Relaxed crystal structures

RhPoBr (C2/m), relaxed in r2SCAN+rVV10:
{"group": "C2/m", "cell": {"a": 13.54, "b": 3.808, "c": 6.889, "beta": 119.09}, "sites": [["Rh", "4i", 0.2501, 0, 0.2459], ["Po", "4i", 0.1328, 0, 0.4642], ["Br", "4i", 0.3729, 0, 0.0434]]}

BiPoBr (P-3m1), relaxed in r2SCAN+rVV10:
{"group": "P-3m1", "cell": {"a": 4.36, "c": 13.213}, "sites": [["Po", "2d", "1/3", "2/3", 0.1181], ["Bi", "2c", 0, 0, 0.2565], ["Br", "2d", "2/3", "1/3", 0.3903]]}

GaBiPo (R-3m), relaxed in r2SCAN+rVV10:
{"group": "R-3m", "cell": {"a": 4.333, "c": 37.498}, "sites": [["Ga", "6c", 0, 0, 0.0323], ["Po", "6c", 0, 0, 0.3988], ["Bi", "6c", 0, 0, 0.1891]]}

AlBiPo (R-3m), relaxed in r2SCAN+rVV10:
{"group": "R-3m", "cell": {"a": 4.301, "c": 39.432}, "sites": [["Al", "6c", 0, 0, 0.0322], ["Po", "6c", 0, 0, 0.3983], ["Bi", "6c", 0, 0, 0.1882]]}

MgBiPo (R-3m), relaxed in r2SCAN+rVV10:
{"group": "R-3m", "cell": {"a": 4.634, "c": 34.352}, "sites": [["Mg", "6c", 0, 0, 0.3041], ["Po", "6c", 0, 0, 0.3912], ["Bi", "6c", 0, 0, 0.1894]]}

LaBiPo (P4/nmm), relaxed in r2SCAN+rVV10:
{"group": "P4/nmm", "origin": 2, "cell": {"a": 4.542, "c": 9.801}, "sites": [["Bi", "2a", 0.75, 0.25, 0], ["La", "2c", 0.25, 0.25, 0.2768], ["Po", "2c", 0.25, 0.25, 0.6283]]}

LaSbPo (P21/m), relaxed in r2SCAN+rVV10:
{"group": "P2_1/m", "cell": {"a": 4.468, "b": 4.449, "c": 9.802, "beta": 89.14}, "sites": [["Sb", "2e", 0.7791, 0.25, 0.0023], ["La", "2e", 0.2592, 0.25, 0.2697], ["Po", "2e", 0.2463, 0.25, 0.6256]]}

KAgPo (P4/nmm), relaxed in r2SCAN+rVV10:
{"group": "P4/nmm", "origin": 2, "cell": {"a": 4.892, "c": 7.969}, "sites": [["Ag", "2a", 0.75, 0.25, 0], ["Po", "2c", 0.25, 0.25, 0.2181], ["K", "2c", 0.25, 0.25, 0.677]]}

KAuPo (P4/nmm), relaxed in r2SCAN+rVV10:
{"group": "P4/nmm", "origin": 2, "cell": {"a": 4.924, "c": 7.775}, "sites": [["Au", "2a", 0.75, 0.25, 0], ["Po", "2c", 0.25, 0.25, 0.2144], ["K", "2c", 0.25, 0.25, 0.6887]]}

ScPoBr (Pmmn), relaxed in r2SCAN+D4:
{"group": "Pmmn", "origin": 2, "cell": {"a": 4, "b": 5.985, "c": 8.042}, "sites": [["Sc", "2a", 0.25, 0.25, 0.1385], ["Po", "2b", 0.25, 0.75, 0.139], ["Br", "2b", 0.75, 0.25, 0.3597]]}

InPoBr (Pmmn), relaxed in r2SCAN:
{"group": "Pmmn", "origin": 2, "cell": {"a": 4.152, "b": 6.27, "c": 8.089}, "sites": [["In", "2a", 0.25, 0.25, 0.1172], ["Po", "2b", 0.25, 0.75, 0.1449], ["Br", "2b", 0.75, 0.25, 0.3535]]}

BiPoI (P-3m1), relaxed in r2SCAN+rVV10:
{"group": "P-3m1", "cell": {"a": 4.429, "c": 13.962}, "sites": [["Po", "2d", "1/3", "2/3", 0.1083], ["Bi", "2c", 0, 0, 0.2367], ["I", "2d", "2/3", "1/3", 0.3824]]}
